Relaxed structures from a DFT study of Mg at the coincidence interface of Cu(111) with two sheets of graphene

They can include metastable forms and reference structures, such as a clean host or a free molecule. Learned potentials proposed many of the starting structures, and made any amorphous part.

A periodic cell (C52Cu83Mg), relaxed in r2SCAN+rVV10 with the first 38 atoms held:
136
Lattice="7.5521 4.3602 0 -7.5521 4.3602 0 0 0 22.0995" pbc="T T T"
C -0.976 0.972 15.995
C 1.734 1.643 15.992
C 3.09 1.979 15.993
C -0.589 2.314 15.988
C 0.766 2.649 15.987
C -2.912 2.985 15.992
C -1.557 3.321 15.987
C 3.477 3.32 15.992
C -5.236 3.655 15.992
C 4.833 3.656 15.995
C -3.881 3.991 15.993
C 1.154 3.991 15.98
C 2.509 4.326 15.987
C -6.204 4.662 15.993
C -1.17 4.662 15.98
C 0.186 4.997 15.978
C 5.22 4.997 15.995
C -3.493 5.333 15.992
C -2.138 5.668 15.987
C 2.897 5.668 15.988
C 4.252 6.003 15.995
C 0.573 6.339 15.98
C 1.929 6.674 15.987
C -1.75 7.01 15.988
C -0.395 7.345 15.987
C -0.008 8.686 15.992
Cu -1.072 1.363 19.25
Cu 5.219 3.543 19.25
Cu 3.962 5.725 19.25
Cu 1.446 1.365 19.251
Cu -4.851 3.544 19.251
Cu -2.331 3.541 19.253
Cu 0.188 3.544 19.256
Cu 2.705 3.545 19.253
Cu -3.59 5.722 19.251
Cu -1.074 5.722 19.256
Cu 1.443 5.726 19.256
Cu 0.183 7.905 19.253
Cu -2.326 2.093 1.228
Cu 0.191 2.092 1.234
Cu 2.709 2.088 1.229
Cu -6.103 4.273 1.229
Cu -3.585 4.272 1.229
Cu -1.064 4.274 1.23
Cu 1.451 4.272 1.231
Cu 3.967 4.271 1.229
Cu 6.481 4.275 1.228
Cu -2.326 6.452 1.234
Cu 0.191 6.453 1.231
Cu 2.708 6.452 1.227
Cu -1.071 1.368 3.287
Cu 1.451 1.361 3.288
Cu -4.844 3.545 3.279
Cu -2.317 3.55 3.274
Cu 0.196 3.547 3.288
Cu 2.71 3.535 3.274
Cu 5.223 3.547 3.287
Cu -3.584 5.72 3.288
Cu -1.063 5.727 3.288
Cu 1.451 5.726 3.28
Cu 3.967 5.725 3.279
Cu 0.183 7.911 3.274
Cu 0.18 0.64 5.338
Cu -3.565 2.829 5.316
Cu -1.06 2.823 5.338
Cu 1.451 2.806 5.339
Cu 3.964 2.806 5.338
Cu -2.318 5 5.339
Cu 2.706 4.973 5.316
Cu 5.213 5.003 5.348
Cu -1.078 7.183 5.338
Cu 1.427 7.188 5.317
Cu -4.845 4.984 5.35
Cu 0.201 5.003 5.351
Cu -2.28 2.089 7.398
Cu 0.197 2.093 7.391
Cu 2.714 2.096 7.395
Cu 1.429 4.239 7.402
Cu 3.996 4.238 7.399
Cu -6.115 4.312 7.401
Cu -3.563 4.311 7.401
Cu -1.067 4.27 7.395
Cu 6.493 4.271 7.392
Cu 0.153 6.447 7.402
Cu -2.322 6.452 7.391
Mg 2.712 6.454 7.447
Cu -1.048 1.357 9.432
Cu 1.457 1.384 9.438
Cu -2.34 3.535 9.426
Cu 0.18 3.539 9.438
Cu 5.249 3.537 9.433
Cu 2.715 3.563 9.426
Cu -3.58 5.741 9.439
Cu -1.075 5.715 9.439
Cu 0.214 7.897 9.425
Cu -4.84 3.576 9.529
Cu 1.429 5.709 9.53
Cu 3.999 5.707 9.522
C -0.015 0.042 12.706
C 0.372 1.383 12.704
C 1.727 1.719 12.697
C -1.951 2.055 12.715
C -0.596 2.39 12.708
C -4.275 2.726 12.709
C -2.919 3.061 12.712
C 2.115 3.061 12.698
C 3.47 3.396 12.704
C -5.243 3.731 12.7
C -0.209 3.731 12.699
C 1.147 4.067 12.697
C 6.181 4.067 12.711
C -2.532 4.402 12.704
C -1.177 4.738 12.7
C 3.858 4.738 12.712
C -4.856 5.073 12.697
C 5.213 5.073 12.716
C -3.501 5.409 12.699
C 1.534 5.409 12.698
C 2.89 5.744 12.709
C -0.79 6.079 12.698
C 0.565 6.415 12.698
C -3.114 6.75 12.702
C -1.758 7.086 12.705
C 0.953 7.756 12.7
Cu 0.185 0.638 21.284
Cu -3.591 2.816 21.283
Cu -1.072 2.816 21.285
Cu 1.445 2.816 21.286
Cu 3.963 2.815 21.285
Cu -4.849 4.995 21.283
Cu -2.332 4.996 21.286
Cu 0.187 4.997 21.286
Cu 2.704 4.996 21.284
Cu 5.22 4.997 21.281
Cu -1.074 7.177 21.286
Cu 1.443 7.178 21.285

A periodic cell (C52Cu84), relaxed in r2SCAN+rVV10 with the first 38 atoms held:
136
Lattice="7.5521 4.3602 0 -7.5521 4.3602 0 0 0 22.0995" pbc="T T T"
C -0.976 0.972 15.995
C 1.734 1.643 15.992
C 3.09 1.979 15.993
C -0.589 2.314 15.988
C 0.766 2.649 15.987
C -2.912 2.985 15.992
C -1.557 3.321 15.987
C 3.477 3.32 15.992
C -5.236 3.655 15.992
C 4.833 3.656 15.995
C -3.881 3.991 15.993
C 1.154 3.991 15.98
C 2.509 4.326 15.987
C -6.204 4.662 15.993
C -1.17 4.662 15.98
C 0.186 4.997 15.978
C 5.22 4.997 15.995
C -3.493 5.333 15.992
C -2.138 5.668 15.987
C 2.897 5.668 15.988
C 4.252 6.003 15.995
C 0.573 6.339 15.98
C 1.929 6.674 15.987
C -1.75 7.01 15.988
C -0.395 7.345 15.987
C -0.008 8.686 15.992
Cu -1.072 1.363 19.25
Cu 5.219 3.543 19.25
Cu 3.962 5.725 19.25
Cu 1.446 1.365 19.251
Cu -4.851 3.544 19.251
Cu -2.331 3.541 19.253
Cu 0.188 3.544 19.256
Cu 2.705 3.545 19.253
Cu -3.59 5.722 19.251
Cu -1.074 5.722 19.256
Cu 1.443 5.726 19.256
Cu 0.183 7.905 19.253
Cu -2.327 2.093 1.232
Cu 0.191 2.093 1.233
Cu 2.709 2.093 1.233
Cu -6.103 4.274 1.233
Cu -3.586 4.273 1.233
Cu -1.068 4.273 1.234
Cu 1.45 4.273 1.234
Cu 3.967 4.273 1.232
Cu 6.484 4.274 1.232
Cu -2.327 6.453 1.233
Cu 0.19 6.454 1.234
Cu 2.708 6.453 1.233
Cu -1.069 1.366 3.286
Cu 1.449 1.366 3.287
Cu -4.845 3.546 3.287
Cu -2.328 3.546 3.286
Cu 0.19 3.546 3.287
Cu 2.708 3.546 3.286
Cu 5.225 3.546 3.286
Cu -3.586 5.726 3.287
Cu -1.069 5.726 3.287
Cu 1.448 5.726 3.287
Cu 3.966 5.726 3.286
Cu 0.19 7.906 3.287
Cu 0.189 0.639 5.34
Cu -3.588 2.819 5.339
Cu -1.069 2.819 5.34
Cu 1.448 2.819 5.34
Cu 3.965 2.818 5.34
Cu -4.846 4.999 5.34
Cu -2.328 4.998 5.34
Cu 0.189 4.999 5.341
Cu 2.706 4.999 5.34
Cu 5.224 4.999 5.339
Cu -1.07 7.179 5.34
Cu 1.447 7.179 5.34
Cu -2.323 2.095 7.385
Cu 0.195 2.096 7.387
Cu 2.712 2.095 7.388
Cu -6.099 4.276 7.388
Cu -3.583 4.275 7.387
Cu -1.064 4.275 7.388
Cu 1.453 4.275 7.388
Cu 3.97 4.274 7.385
Cu 6.488 4.275 7.385
Cu -2.323 6.454 7.387
Cu 0.194 6.455 7.389
Cu 2.711 6.455 7.386
Cu -1.065 1.37 9.416
Cu 1.453 1.37 9.422
Cu -4.843 3.548 9.421
Cu -2.326 3.548 9.419
Cu 0.193 3.549 9.421
Cu 2.713 3.546 9.42
Cu 5.231 3.548 9.417
Cu -3.581 5.727 9.422
Cu -1.064 5.728 9.422
Cu 1.453 5.727 9.422
Cu 3.969 5.727 9.416
Cu 0.195 7.91 9.421
C 0.306 1.348 12.688
C 1.662 1.684 12.682
C -2.017 2.02 12.697
C -0.662 2.355 12.691
C -4.341 2.691 12.688
C -2.985 3.026 12.691
C 2.049 3.026 12.683
C 3.404 3.362 12.688
C -5.309 3.697 12.682
C -0.274 3.696 12.683
C 1.081 4.032 12.682
C 6.115 4.032 12.695
C -2.598 4.367 12.684
C 7.471 4.367 12.69
C -1.243 4.703 12.683
C 3.792 4.703 12.694
C -4.922 5.038 12.681
C 5.147 5.038 12.699
C -3.567 5.374 12.682
C 1.468 5.374 12.681
C 2.824 5.71 12.689
C -0.856 6.044 12.681
C 0.5 6.38 12.682
C -3.18 6.715 12.686
C -1.824 7.051 12.688
C 0.887 7.721 12.683
Cu 0.186 0.638 21.285
Cu -3.592 2.817 21.285
Cu -1.073 2.816 21.286
Cu 1.445 2.817 21.287
Cu 3.962 2.816 21.285
Cu -4.849 4.997 21.285
Cu -2.333 4.996 21.286
Cu 0.185 4.997 21.289
Cu 2.703 4.997 21.286
Cu 5.22 4.997 21.283
Cu -1.074 7.178 21.286
Cu 1.443 7.178 21.287

A slab (C52Cu83Mg), relaxed in r2SCAN+rVV10 with the first 38 atoms held:
136
Lattice="7.5521 4.3602 0 -7.5521 4.3602 0 0 0 31.86" pbc="T T F"
C -0.976 0.972 9.832
C 1.734 1.643 9.83
C 3.09 1.979 9.83
C -0.589 2.314 9.825
C 0.766 2.649 9.824
C -2.912 2.985 9.829
C -1.557 3.321 9.824
C 3.477 3.32 9.829
C -5.236 3.655 9.83
C 4.833 3.656 9.832
C -3.881 3.991 9.83
C 1.154 3.991 9.818
C 2.509 4.326 9.824
C -6.204 4.662 9.83
C -1.17 4.662 9.818
C 0.186 4.997 9.815
C 5.22 4.997 9.832
C -3.493 5.333 9.83
C -2.138 5.668 9.824
C 2.897 5.668 9.825
C 4.252 6.003 9.832
C 0.573 6.339 9.818
C 1.929 6.674 9.824
C -1.75 7.01 9.825
C -0.395 7.345 9.824
C -0.008 8.686 9.829
Cu -1.072 1.363 13.087
Cu 1.446 1.365 13.088
Cu -4.851 3.544 13.088
Cu -2.331 3.541 13.09
Cu 0.188 3.544 13.093
Cu 2.705 3.545 13.09
Cu 5.219 3.543 13.087
Cu -3.59 5.722 13.088
Cu -1.074 5.722 13.093
Cu 1.443 5.726 13.093
Cu 3.962 5.725 13.087
Cu 0.183 7.905 13.09
C 0.261 1.282 6.465
C 1.616 1.617 6.465
C -2.063 1.953 6.466
C -0.708 2.288 6.465
C -4.387 2.624 6.465
C -3.031 2.959 6.466
C 2.003 2.959 6.465
C 3.359 3.294 6.465
C -5.355 3.63 6.465
C -0.32 3.63 6.464
C 1.035 3.965 6.464
C 6.07 3.965 6.466
C -2.644 4.301 6.465
C 7.425 4.301 6.465
C -1.289 4.636 6.464
C 3.746 4.636 6.466
C -4.968 4.971 6.466
C 5.102 4.971 6.466
C -3.612 5.307 6.466
C 1.422 5.307 6.464
C 2.778 5.642 6.465
C -0.901 5.978 6.464
C 0.454 6.313 6.464
C -3.225 6.648 6.465
C -1.87 6.984 6.465
C 0.841 7.654 6.465
Cu 0.185 0.638 15.126
Cu -3.592 2.816 15.126
Cu -1.074 2.816 15.128
Cu 1.445 2.817 15.129
Cu 3.962 2.816 15.126
Cu -4.849 4.997 15.126
Cu -2.333 4.995 15.127
Cu 0.185 4.997 15.13
Cu 2.702 4.997 15.127
Cu 5.219 4.997 15.124
Cu -1.074 7.178 15.127
Cu 1.443 7.178 15.127
Cu -2.329 2.092 17.177
Cu 0.19 2.094 17.179
Cu 2.708 2.092 17.177
Cu -6.104 4.275 17.176
Cu -3.586 4.272 17.176
Cu -1.068 4.272 17.18
Cu 1.447 4.272 17.18
Cu 3.965 4.272 17.176
Cu 6.483 4.274 17.175
Cu -2.327 6.452 17.176
Cu 0.189 6.454 17.178
Cu 2.705 6.452 17.176
Cu -1.069 1.369 19.235
Cu 1.449 1.369 19.237
Cu -4.845 3.546 19.229
Cu -2.326 3.545 19.236
Cu 0.19 3.546 19.244
Cu 2.705 3.545 19.236
Cu 5.225 3.546 19.229
Cu -3.584 5.725 19.232
Cu -1.067 5.725 19.237
Cu 1.446 5.725 19.236
Cu 3.963 5.725 19.232
Cu 0.19 7.91 19.232
Cu 0.189 0.643 21.293
Cu -3.587 2.818 21.284
Cu -1.068 2.82 21.304
Cu 1.446 2.82 21.305
Cu 3.965 2.818 21.285
Cu -4.845 4.999 21.285
Cu -2.325 4.997 21.293
Cu 0.189 4.997 21.305
Cu 2.703 4.997 21.293
Cu 5.223 5 21.284
Cu -1.07 7.18 21.285
Cu 1.447 7.18 21.285
Cu -2.321 2.097 23.337
Cu 2.709 2.096 23.338
Cu -6.102 4.272 23.333
Cu -3.585 4.279 23.333
Cu 3.972 4.278 23.332
Cu 6.489 4.271 23.333
Cu -2.328 6.455 23.333
Cu 0.193 6.453 23.338
Cu 2.715 6.456 23.332
Cu 0.194 2.108 23.377
Cu -1.054 4.269 23.377
Cu 1.443 4.269 23.377
Cu -1.09 1.333 25.371
Cu 1.476 1.332 25.373
Cu -4.842 3.548 25.379
Cu -2.367 3.544 25.371
Cu 2.753 3.544 25.371
Cu 5.228 3.548 25.379
Cu -3.579 5.726 25.382
Cu 3.966 5.726 25.379
Cu -1.084 5.767 25.373
Cu 1.47 5.767 25.371
Cu 0.193 7.913 25.382
Mg 0.193 3.548 25.974

A slab (C52Cu83Mg), relaxed in r2SCAN+rVV10 with the first 38 atoms held:
136
Lattice="7.5521 4.3602 0 -7.5521 4.3602 0 0 0 31.86" pbc="T T F"
C -0.976 0.972 9.832
C 1.734 1.643 9.83
C 3.09 1.979 9.83
C -0.589 2.314 9.825
C 0.766 2.649 9.824
C -2.912 2.985 9.829
C -1.557 3.321 9.824
C 3.477 3.32 9.829
C -5.236 3.655 9.83
C 4.833 3.656 9.832
C -3.881 3.991 9.83
C 1.154 3.991 9.818
C 2.509 4.326 9.824
C -6.204 4.662 9.83
C -1.17 4.662 9.818
C 0.186 4.997 9.815
C 5.22 4.997 9.832
C -3.493 5.333 9.83
C -2.138 5.668 9.824
C 2.897 5.668 9.825
C 4.252 6.003 9.832
C 0.573 6.339 9.818
C 1.929 6.674 9.824
C -1.75 7.01 9.825
C -0.395 7.345 9.824
C -0.008 8.686 9.829
Cu -1.072 1.363 13.087
Cu 1.446 1.365 13.088
Cu -4.851 3.544 13.088
Cu -2.331 3.541 13.09
Cu 0.188 3.544 13.093
Cu 2.705 3.545 13.09
Cu 5.219 3.543 13.087
Cu -3.59 5.722 13.088
Cu -1.074 5.722 13.093
Cu 1.443 5.726 13.093
Cu 3.962 5.725 13.087
Cu 0.183 7.905 13.09
C 0.346 1.329 6.464
C 1.701 1.665 6.464
C -1.978 2 6.465
C -0.622 2.335 6.464
C -4.302 2.671 6.464
C -2.946 3.006 6.465
C 2.089 3.006 6.464
C 3.444 3.342 6.465
C -5.27 3.677 6.464
C -0.235 3.677 6.463
C 1.12 4.013 6.463
C 6.155 4.012 6.465
C -2.559 4.348 6.464
C 7.511 4.348 6.465
C -1.203 4.683 6.463
C 3.831 4.683 6.465
C -4.883 5.019 6.465
C 5.187 5.019 6.465
C -3.527 5.354 6.464
C 1.508 5.354 6.463
C 2.863 5.689 6.464
C -0.816 6.025 6.463
C 0.539 6.36 6.463
C -3.14 6.696 6.464
C -1.784 7.031 6.464
C 0.927 7.702 6.464
Cu 0.185 0.638 15.127
Cu -3.592 2.817 15.125
Cu -1.073 2.817 15.128
Cu 1.445 2.816 15.129
Cu 3.962 2.816 15.127
Cu -4.85 4.996 15.125
Cu -2.332 4.996 15.128
Cu 0.186 4.998 15.129
Cu 2.703 4.997 15.126
Cu 5.219 4.997 15.123
Cu -1.075 7.178 15.128
Cu 1.443 7.178 15.127
Cu -2.327 2.093 17.175
Cu 0.19 2.093 17.181
Cu 2.708 2.089 17.176
Cu -6.104 4.274 17.176
Cu -3.586 4.273 17.176
Cu -1.065 4.275 17.177
Cu 1.449 4.273 17.177
Cu 3.966 4.272 17.176
Cu 6.48 4.276 17.175
Cu -2.327 6.453 17.181
Cu 0.19 6.454 17.177
Cu 2.707 6.453 17.174
Cu -1.073 1.37 19.24
Cu 1.449 1.362 19.24
Cu -4.845 3.546 19.231
Cu 0.195 3.549 19.24
Cu 2.708 3.536 19.226
Cu 5.221 3.549 19.24
Cu -2.318 3.552 19.226
Cu -3.585 5.722 19.24
Cu -1.064 5.729 19.24
Cu 1.45 5.727 19.231
Cu 3.966 5.727 19.231
Cu 0.181 7.912 19.226
Cu 0.179 0.642 21.296
Cu -3.565 2.832 21.273
Cu -1.061 2.826 21.296
Cu 1.45 2.808 21.296
Cu 3.963 2.809 21.296
Cu -4.846 4.986 21.308
Cu -2.318 5.003 21.296
Cu 0.2 5.006 21.308
Cu 2.706 4.976 21.273
Cu 5.213 5.006 21.308
Cu -1.078 7.186 21.296
Cu 1.427 7.191 21.273
Cu -2.28 2.092 23.365
Cu 0.195 2.095 23.355
Cu 2.712 2.1 23.358
Cu 1.428 4.241 23.364
Cu 3.995 4.241 23.364
Cu -6.117 4.314 23.364
Cu -3.563 4.314 23.365
Cu -1.068 4.273 23.358
Cu 6.492 4.274 23.358
Cu -2.323 6.456 23.355
Cu 0.152 6.451 23.364
Mg 2.712 6.456 23.412
Cu -1.051 1.359 25.407
Cu 1.455 1.385 25.407
Cu -2.341 3.539 25.398
Cu 0.178 3.542 25.407
Cu 5.244 3.542 25.407
Cu 2.711 3.569 25.397
Cu -3.584 5.745 25.407
Cu -1.078 5.719 25.407
Cu 0.211 7.898 25.397
Cu -4.841 3.578 25.5
Cu 1.427 5.714 25.499
Cu 3.996 5.714 25.5

A slab (C52Cu84Mg), relaxed in r2SCAN+rVV10 with the first 38 atoms held:
137
Lattice="7.5521 4.3602 0 -7.5521 4.3602 0 0 0 31.86" pbc="T T F"
C -0.976 0.972 9.832
C 1.734 1.643 9.83
C 3.09 1.979 9.83
C -0.589 2.314 9.825
C 0.766 2.649 9.824
C -2.912 2.985 9.829
C -1.557 3.321 9.824
C 3.477 3.32 9.829
C -5.236 3.655 9.83
C 4.833 3.656 9.832
C -3.881 3.991 9.83
C 1.154 3.991 9.818
C 2.509 4.326 9.824
C -6.204 4.662 9.83
C -1.17 4.662 9.818
C 0.186 4.997 9.815
C 5.22 4.997 9.832
C -3.493 5.333 9.83
C -2.138 5.668 9.824
C 2.897 5.668 9.825
C 4.252 6.003 9.832
C 0.573 6.339 9.818
C 1.929 6.674 9.824
C -1.75 7.01 9.825
C -0.395 7.345 9.824
C -0.008 8.686 9.829
Cu -1.072 1.363 13.087
Cu 1.446 1.365 13.088
Cu -4.851 3.544 13.088
Cu -2.331 3.541 13.09
Cu 0.188 3.544 13.093
Cu 2.705 3.545 13.09
Cu 5.219 3.543 13.087
Cu -3.59 5.722 13.088
Cu -1.074 5.722 13.093
Cu 1.443 5.726 13.093
Cu 3.962 5.725 13.087
Cu 0.183 7.905 13.09
C 0.287 1.338 6.468
C 1.642 1.674 6.468
C -2.037 2.009 6.468
C -0.682 2.345 6.468
C -4.361 2.68 6.468
C -3.005 3.015 6.468
C 2.03 3.015 6.467
C 3.385 3.351 6.468
C -5.329 3.686 6.468
C -0.294 3.686 6.466
C 1.061 4.022 6.466
C 6.096 4.021 6.468
C -2.618 4.357 6.467
C 7.452 4.357 6.468
C -1.263 4.692 6.466
C 3.772 4.692 6.468
C -4.942 5.028 6.468
C 5.128 5.028 6.469
C -3.586 5.363 6.468
C 1.448 5.363 6.466
C 2.804 5.699 6.468
C -0.875 6.034 6.466
C 0.48 6.369 6.466
C -3.199 6.705 6.468
C -1.843 7.04 6.468
C 0.868 7.711 6.467
Cu 0.187 0.638 15.126
Cu -3.591 2.816 15.126
Cu -1.073 2.816 15.127
Cu 1.445 2.817 15.128
Cu 3.962 2.817 15.126
Cu -4.848 4.998 15.126
Cu -2.332 4.996 15.128
Cu 0.185 4.998 15.129
Cu 2.703 4.998 15.127
Cu 5.221 4.997 15.124
Cu -1.073 7.178 15.127
Cu 1.445 7.179 15.128
Cu -2.327 2.091 17.177
Cu 0.191 2.094 17.181
Cu 2.708 2.094 17.176
Cu -6.101 4.275 17.177
Cu -3.585 4.272 17.176
Cu -1.068 4.272 17.177
Cu 1.448 4.275 17.178
Cu 3.966 4.274 17.175
Cu 6.485 4.275 17.175
Cu -2.326 6.454 17.173
Cu 0.192 6.454 17.177
Cu 2.708 6.454 17.181
Cu -1.067 1.365 19.239
Cu 1.452 1.368 19.239
Cu -4.842 3.548 19.239
Cu -2.326 3.543 19.232
Cu 0.191 3.548 19.24
Cu 2.705 3.549 19.232
Cu 5.227 3.548 19.227
Cu -3.585 5.727 19.227
Cu -1.066 5.727 19.227
Cu 1.449 5.729 19.24
Cu 3.968 5.726 19.24
Cu 0.196 7.91 19.231
Cu 0.195 0.64 21.299
Cu -3.583 2.817 21.299
Cu -1.069 2.817 21.299
Cu 1.448 2.823 21.299
Cu 3.964 2.822 21.275
Cu -4.84 5.002 21.296
Cu -2.326 4.997 21.275
Cu 0.188 5.002 21.296
Cu 2.705 5 21.299
Cu 5.226 4.997 21.296
Cu -1.063 7.183 21.274
Cu 1.452 7.184 21.299
Cu 2.715 2.103 23.34
Cu -3.573 4.274 23.34
Cu -1.068 4.274 23.341
Cu 3.967 4.273 23.341
Cu 6.495 4.273 23.34
Cu -2.321 6.457 23.303
Cu 0.196 6.463 23.34
Cu -2.321 2.094 23.36
Cu 0.196 2.096 23.353
Cu -6.094 4.278 23.359
Cu 1.452 4.278 23.36
Cu 2.714 6.457 23.353
Cu -1.062 1.375 25.394
Cu 1.45 1.368 25.393
Cu -4.843 3.547 25.393
Cu 0.2 3.547 25.395
Cu 2.727 3.542 25.419
Cu -2.322 3.565 25.419
Cu 5.231 3.574 25.357
Cu -3.602 5.717 25.354
Cu -1.041 5.718 25.357
Cu 1.46 5.727 25.394
Cu 3.971 5.734 25.395
Cu 0.184 7.903 25.416
Mg -2.326 6.453 27.419

A slab (C52Cu84Mg), relaxed in r2SCAN+rVV10 with the first 38 atoms held:
137
Lattice="7.5521 4.3602 0 -7.5521 4.3602 0 0 0 31.86" pbc="T T F"
C -0.976 0.972 9.832
C 1.734 1.643 9.83
C 3.09 1.979 9.83
C -0.589 2.314 9.825
C 0.766 2.649 9.824
C -2.912 2.985 9.829
C -1.557 3.321 9.824
C 3.477 3.32 9.829
C -5.236 3.655 9.83
C 4.833 3.656 9.832
C -3.881 3.991 9.83
C 1.154 3.991 9.818
C 2.509 4.326 9.824
C -6.204 4.662 9.83
C -1.17 4.662 9.818
C 0.186 4.997 9.815
C 5.22 4.997 9.832
C -3.493 5.333 9.83
C -2.138 5.668 9.824
C 2.897 5.668 9.825
C 4.252 6.003 9.832
C 0.573 6.339 9.818
C 1.929 6.674 9.824
C -1.75 7.01 9.825
C -0.395 7.345 9.824
C -0.008 8.686 9.829
Cu -1.072 1.363 13.087
Cu 1.446 1.365 13.088
Cu -4.851 3.544 13.088
Cu -2.331 3.541 13.09
Cu 0.188 3.544 13.093
Cu 2.705 3.545 13.09
Cu 5.219 3.543 13.087
Cu -3.59 5.722 13.088
Cu -1.074 5.722 13.093
Cu 1.443 5.726 13.093
Cu 3.962 5.725 13.087
Cu 0.183 7.905 13.09
Mg 1.088 6.307 2.838
C 0.278 1.282 6.465
C 1.634 1.617 6.465
C -2.046 1.953 6.463
C -0.69 2.288 6.463
C -4.369 2.624 6.47
C -3.014 2.959 6.464
C 2.021 2.959 6.466
C 3.376 3.295 6.465
C -5.338 3.63 6.472
C -0.303 3.63 6.466
C 1.053 3.965 6.472
C 6.087 3.965 6.467
C -2.627 4.301 6.463
C 7.443 4.301 6.471
C -1.271 4.636 6.468
C 3.764 4.636 6.467
C -4.95 4.971 6.465
C 5.119 4.971 6.464
C -3.595 5.307 6.463
C 1.44 5.307 6.48
C 2.796 5.642 6.474
C -0.884 5.978 6.475
C 0.471 6.313 6.484
C -3.208 6.648 6.464
C -1.852 6.984 6.469
C 0.859 7.655 6.479
Cu 0.185 0.638 15.126
Cu -3.592 2.817 15.126
Cu -1.074 2.816 15.127
Cu 1.445 2.817 15.127
Cu 3.962 2.816 15.126
Cu -4.85 4.997 15.126
Cu -2.333 4.996 15.127
Cu 0.185 4.997 15.129
Cu 2.703 4.997 15.126
Cu 5.22 4.997 15.124
Cu -1.074 7.177 15.127
Cu 1.443 7.178 15.127
Cu -2.328 2.093 17.176
Cu 0.19 2.093 17.177
Cu 2.708 2.093 17.177
Cu -6.104 4.274 17.177
Cu -3.586 4.273 17.177
Cu -1.069 4.273 17.178
Cu 1.449 4.273 17.178
Cu 3.966 4.273 17.176
Cu 6.483 4.274 17.176
Cu -2.327 6.453 17.177
Cu 0.19 6.454 17.178
Cu 2.707 6.453 17.177
Cu -1.07 1.366 19.233
Cu 1.448 1.366 19.234
Cu -4.846 3.546 19.234
Cu -2.328 3.546 19.234
Cu 0.189 3.546 19.234
Cu 2.707 3.546 19.234
Cu 5.224 3.546 19.233
Cu -3.587 5.726 19.234
Cu -1.07 5.726 19.234
Cu 1.448 5.726 19.234
Cu 3.965 5.726 19.233
Cu 0.189 7.907 19.234
Cu 0.189 0.639 21.291
Cu -3.587 2.819 21.291
Cu -1.07 2.819 21.291
Cu 1.448 2.819 21.291
Cu 3.965 2.819 21.291
Cu -4.846 5 21.291
Cu -2.328 4.999 21.291
Cu 0.189 5 21.291
Cu 2.707 4.999 21.291
Cu 5.224 4.999 21.291
Cu -1.07 7.18 21.291
Cu 1.448 7.18 21.291
Cu -2.323 2.096 23.342
Cu 0.194 2.096 23.342
Cu 2.711 2.096 23.342
Cu -6.099 4.276 23.342
Cu -3.582 4.276 23.342
Cu -1.065 4.276 23.342
Cu 1.453 4.276 23.342
Cu 3.97 4.276 23.342
Cu 6.487 4.276 23.342
Cu -2.323 6.456 23.342
Cu 0.194 6.456 23.342
Cu 2.711 6.456 23.342
Cu -1.066 1.368 25.381
Cu 1.452 1.368 25.381
Cu -4.842 3.549 25.381
Cu -2.324 3.548 25.381
Cu 0.193 3.549 25.381
Cu 2.71 3.549 25.381
Cu 5.228 3.549 25.381
Cu -3.583 5.729 25.381
Cu -1.066 5.729 25.381
Cu 1.452 5.729 25.381
Cu 3.969 5.729 25.381
Cu 0.193 7.909 25.381
